Relaxed structures from a DFT study of one Hf atom on free-standing graphene with a trivacancy

They can include metastable forms and reference structures, such as a clean host or a free molecule. Learned potentials proposed many of the starting structures, and made any amorphous part.

A slab (C69Hf), relaxed in r2SCAN+rVV10:
70
Lattice="14.7285 0 0 -7.3642 12.7552 0 0 0 14" pbc="T T F"
C -0.007 1.629 6.673
C 1.206 2.313 6.693
C 1.225 3.722 6.722
C -0.003 4.427 6.74
C 2.455 4.415 6.74
C 2.456 5.826 6.749
C 4.904 5.801 6.75
C 4.921 10.051 6.742
C 6.158 10.69 6.69
C 2.376 0.145 6.818
C 2.434 1.552 6.762
C 4.89 1.553 6.821
C -1.219 2.317 6.779
C 3.666 2.265 6.786
C 6.128 2.259 6.814
C -1.232 3.724 6.767
C 3.673 3.686 6.754
C 6.131 3.673 6.785
C 8.59 3.675 6.828
C 11.048 3.691 6.828
C -2.461 4.416 6.812
C 4.902 4.385 6.758
C 7.362 4.377 6.8
C 9.822 4.386 6.832
C -2.456 5.825 6.838
C 0 5.842 6.776
C 7.363 5.793 6.805
C -1.228 6.541 6.83
C 1.229 6.543 6.773
C 3.684 6.522 6.752
C 6.136 6.497 6.766
C 3.683 7.938 6.766
C 6.136 7.91 6.775
C 1.231 7.958 6.806
C 4.911 8.631 6.761
C 2.464 8.661 6.793
C 2.474 10.081 6.844
C 4.872 0.141 6.873
C 7.36 0.142 6.88
C 9.845 0.147 6.929
C 7.359 1.557 6.852
C 9.827 1.559 6.902
C 12.28 1.567 6.926
C 8.591 2.262 6.858
C 11.052 2.271 6.87
C 9.824 5.799 6.858
C -3.683 6.517 6.877
C 8.594 6.494 6.866
C -3.678 7.931 6.94
C 8.599 7.902 6.938
C -1.227 7.955 6.88
C 7.369 8.581 6.886
C -2.459 8.654 6.949
C 0.002 8.662 6.86
C 0 10.08 6.889
C -1.234 10.781 6.919
C 1.234 10.784 6.885
C 3.705 10.786 6.854
C -3.756 12.202 6.919
C -1.246 12.195 6.898
C 1.238 12.197 6.895
C -4.903 8.618 7
C 7.374 10.004 6.971
C -2.47 10.074 6.976
C -3.699 10.772 7.047
C 3.742 12.213 6.994
C 12.33 0.172 7.145
C -4.906 10.029 7.141
Hf 7.334 12.331 7.201
C -6.133 10.654 7.327

A slab (C69Hf, net moment 2 μB), relaxed in r2SCAN+rVV10:
70
Lattice="14.7285 0 0 -7.3642 12.7552 0 0 0 14" pbc="T T F"
C 0.003 1.633 6.675
C -1.211 2.317 6.702
C -1.228 3.724 6.738
C -4.923 10.05 6.747
C -6.159 10.689 6.687
C 12.35 0.146 6.819
C 9.835 1.554 6.849
C 12.291 1.554 6.772
C 1.215 2.317 6.787
C 11.059 2.266 6.809
C 1.228 3.726 6.779
C 3.676 3.69 6.847
C 8.594 3.673 6.819
C 11.052 3.687 6.78
C -2.459 4.416 6.761
C -0.001 4.428 6.753
C 2.457 4.416 6.825
C 7.364 4.377 6.829
C 9.824 4.386 6.787
C -2.459 5.827 6.769
C -0.003 5.843 6.788
C 2.454 5.825 6.845
C 7.362 5.793 6.822
C 9.822 5.801 6.772
C -3.686 6.522 6.772
C -1.231 6.544 6.788
C 1.225 6.542 6.837
C 8.59 6.497 6.782
C -3.686 7.939 6.783
C 8.59 7.91 6.783
C -1.233 7.959 6.82
C -4.913 8.631 6.771
C -2.466 8.662 6.81
C 7.366 0.142 6.914
C 9.853 0.142 6.895
C 2.443 1.566 6.937
C 4.898 1.559 6.933
C 7.366 1.558 6.891
C 3.673 2.271 6.891
C 6.134 2.262 6.895
C 8.597 2.26 6.851
C 6.135 3.674 6.859
C 4.903 4.386 6.853
C 4.902 5.799 6.868
C 3.68 6.518 6.881
C 6.132 6.494 6.874
C 3.675 7.931 6.939
C 6.127 7.902 6.937
C 1.225 7.956 6.886
C 7.357 8.581 6.888
C -0.004 8.663 6.873
C -2.476 10.081 6.861
C -0.003 10.081 6.907
C -3.708 10.786 6.867
C -1.237 10.785 6.908
C 1.232 10.782 6.936
C -1.241 12.197 6.925
C 1.243 12.195 6.923
C 3.754 12.203 6.927
C 4.88 0.147 6.958
C 4.901 8.619 6.997
C 2.456 8.655 6.951
C 7.353 10.003 6.973
C 2.468 10.075 6.982
C 3.698 10.773 7.049
C -3.746 12.212 7.012
C 4.904 10.029 7.139
C 2.393 0.171 7.152
Hf 7.389 12.331 7.188
C 6.132 10.654 7.325
